Relaxed surfaces of FeCoPt2 (P4/mmm)

Miller indices refer to the conventional cell with roughly a = 3.9 Å, c = 3.7 Å. A slab's termination, or an adsorbate's site, needn't be the most stable one. Unless it was free, the lattice is the bulk crystal's, which may come from another functional.

A (111) slab (5 Co, 5 Fe and 10 Pt atoms, net moment 30.9 μB), relaxed in r2SCAN:
20
Lattice="5.3406 0 0 2.593 4.6689 0 0 0 22.9799" pbc="T T F"
Co 3.955 2.327 7.131
Pt 6.585 2.308 7.134
Pt 5.215 4.636 7.134
Fe 0.002 0.001 7.199
Co 1.401 0.824 9.28
Pt 4.068 0.825 9.306
Pt 2.697 3.156 9.306
Fe 5.372 3.162 9.29
Fe 2.748 1.617 11.49
Pt 5.418 1.617 11.49
Pt 4.044 3.951 11.49
Co 6.714 3.951 11.49
Fe 0.123 0.072 13.69
Pt 2.798 0.078 13.674
Pt 1.427 2.408 13.674
Co 4.094 2.409 13.7
Co 1.54 0.906 15.849
Pt 4.251 0.926 15.846
Fe 5.494 3.233 15.781
Pt 2.874 3.267 15.846

A (212) slab (18 Co, 18 Fe and 36 Pt atoms, net moment 110.3 μB), relaxed in r2SCAN:
72
Lattice="5.3406 0 0 -0.1546 16.2259 0 0 0 25.5626" pbc="T T F"
Pt 3.907 1.33 7.247
Co 1.338 1.261 7.261
Pt 2.574 7.185 7.837
Pt 5.176 15.312 7.793
Fe 0.029 7.157 7.878
Fe 2.55 15.397 7.853
Co 1.395 5.014 8.426
Pt 4.017 4.969 8.374
Pt 1.232 13.104 8.392
Co 3.944 13.122 8.403
Pt 0.116 2.789 8.931
Fe 2.769 2.781 8.998
Pt 2.651 10.88 9.013
Fe 0.053 10.893 9.067
Pt 4.101 8.676 9.504
Co 4.127 0.518 9.647
Co 1.397 8.64 9.561
Pt 1.427 0.513 9.7
Fe 2.763 6.362 10.243
Pt 0.063 6.369 10.28
Fe 0.015 14.472 10.262
Pt 2.68 14.485 10.293
Pt 1.442 4.116 10.912
Co 4.121 4.104 10.872
Co 1.389 12.223 10.855
Pt 4.06 12.232 10.898
Fe 0.148 1.898 11.531
Pt 2.828 1.881 11.543
Pt 0.091 9.969 11.5
Fe 2.766 9.955 11.481
Pt 1.455 7.723 12.129
Co 4.111 7.752 12.107
Co 1.379 15.852 12.181
Pt 4.049 15.855 12.167
Fe 0.155 5.478 12.781
Pt 2.825 5.478 12.781
Pt 0.077 13.591 12.781
Fe 2.748 13.591 12.781
Pt 4.195 3.234 13.434
Pt 1.446 11.328 13.395
Co 4.116 11.33 13.382
Co 1.539 3.205 13.456
Fe 0.162 9.058 14.032
Pt 2.822 9.076 14.019
Pt 0.218 0.988 14.062
Fe 2.883 1.002 14.082
Pt 4.208 6.841 14.65
Co 1.529 6.853 14.691
Pt 1.435 14.951 14.665
Co 4.106 14.96 14.707
Pt 0.246 4.588 15.283
Fe 2.887 4.595 15.319
Fe 0.139 12.711 15.3
Pt 2.815 12.697 15.27
Co 1.522 10.439 15.916
Pt 4.223 10.444 15.862
Co 4.253 2.317 16.001
Pt 1.549 2.281 16.059
Fe 0.256 0.064 16.496
Pt 2.999 0.076 16.55
Pt 0.194 8.168 16.632
Fe 2.881 8.176 16.565
Co 4.255 5.943 17.137
Pt 1.632 5.988 17.189
Co 1.551 14.061 17.16
Pt 4.263 14.079 17.17
Fe 0.281 3.8 17.684
Pt 3.076 3.772 17.725
Fe 2.945 11.786 17.71
Pt 0.319 11.871 17.769
Pt 1.742 9.626 18.316
Co 4.312 9.696 18.302

A (110) slab (8 Co, 8 Fe and 16 Pt atoms, net moment 49.4 μB), relaxed in r2SCAN:
32
Lattice="5.4174 0 0 0 7.4426 0 0 0 25.0547" pbc="T T F"
Fe 0 0 7.326
Co 2.709 0 7.318
Pt 1.35 1.831 8.453
Pt 4.068 1.831 8.453
Pt 1.35 5.612 8.453
Pt 4.068 5.612 8.453
Co 0 3.721 9.682
Fe 2.709 3.721 9.689
Co 0 0 9.82
Fe 2.709 0 9.797
Pt 1.352 1.97 11.18
Pt 4.065 1.97 11.18
Pt 1.352 5.472 11.18
Pt 4.065 5.472 11.18
Fe 0 0 12.395
Co 2.709 0 12.375
Fe 0 3.721 12.66
Co 2.709 3.721 12.68
Pt 1.352 1.751 13.875
Pt 4.065 1.751 13.875
Pt 1.352 5.692 13.875
Pt 4.065 5.692 13.875
Co 0 3.721 15.235
Fe 2.709 3.721 15.258
Co 0 0 15.372
Fe 2.709 0 15.366
Pt 1.35 1.891 16.602
Pt 4.068 1.891 16.602
Pt 1.35 5.552 16.602
Pt 4.068 5.552 16.602
Fe 0 3.721 17.729
Co 2.709 3.721 17.737

A (221) slab (18 Co, 18 Fe and 36 Pt atoms, net moment 111.2 μB), relaxed in r2SCAN:
72
Lattice="5.4174 0 0 0 15.8404 0 0 0 25.6741" pbc="T T F"
Fe 0 6.861 7.384
Co 0 14.785 7.434
Pt 1.368 4.723 7.779
Pt 4.05 4.723 7.779
Pt 1.385 12.678 7.811
Pt 4.032 12.678 7.811
Fe 2.709 2.527 8.517
Co 0 2.563 8.47
Fe 0 10.508 8.478
Co 2.709 10.461 8.507
Pt 1.366 0.396 8.956
Pt 4.052 0.396 8.956
Pt 1.358 8.33 8.955
Pt 4.06 8.33 8.955
Fe 2.709 6.095 9.548
Co 0 6.064 9.596
Fe 0 13.963 9.706
Co 2.709 13.97 9.675
Pt 1.356 3.878 10.338
Pt 4.061 3.878 10.338
Pt 1.359 11.771 10.345
Pt 4.059 11.771 10.345
Fe 0 1.618 10.902
Co 2.709 1.64 10.903
Co 0 9.536 10.902
Fe 2.709 9.521 10.94
Pt 1.356 7.301 11.53
Pt 4.062 7.301 11.53
Pt 1.356 15.264 11.56
Pt 4.061 15.264 11.56
Fe 0 5.134 12.245
Fe 2.709 13.084 12.242
Co 2.709 5.133 12.252
Co 0 13.07 12.251
Pt 1.354 2.929 12.837
Pt 4.063 2.929 12.837
Pt 1.354 10.85 12.837
Pt 4.063 10.85 12.837
Co 0 0.726 13.422
Fe 2.709 0.725 13.429
Fe 0 8.615 13.432
Co 2.709 8.629 13.423
Pt 1.353 6.436 14.114
Pt 4.065 6.436 14.114
Pt 1.353 14.398 14.144
Pt 4.064 14.398 14.144
Fe 0 12.178 14.734
Co 0 4.219 14.771
Fe 2.709 4.241 14.772
Co 2.709 12.164 14.772
Pt 1.352 1.981 15.336
Pt 4.065 1.981 15.336
Pt 1.35 9.928 15.329
Pt 4.067 9.928 15.329
Co 0 7.729 15.999
Fe 2.709 7.736 15.968
Fe 0 15.604 16.126
Co 2.709 15.636 16.078
Pt 1.343 5.463 16.718
Pt 4.074 5.463 16.718
Pt 1.351 13.37 16.719
Pt 4.066 13.37 16.719
Fe 0 3.332 17.157
Co 2.709 3.296 17.204
Co 0 11.238 17.167
Fe 2.709 11.191 17.196
Pt 1.341 1.136 17.895
Pt 4.076 1.136 17.895
Pt 1.323 9.021 17.863
Pt 4.094 9.021 17.863
Co 2.709 6.914 18.24
Fe 2.709 14.838 18.29
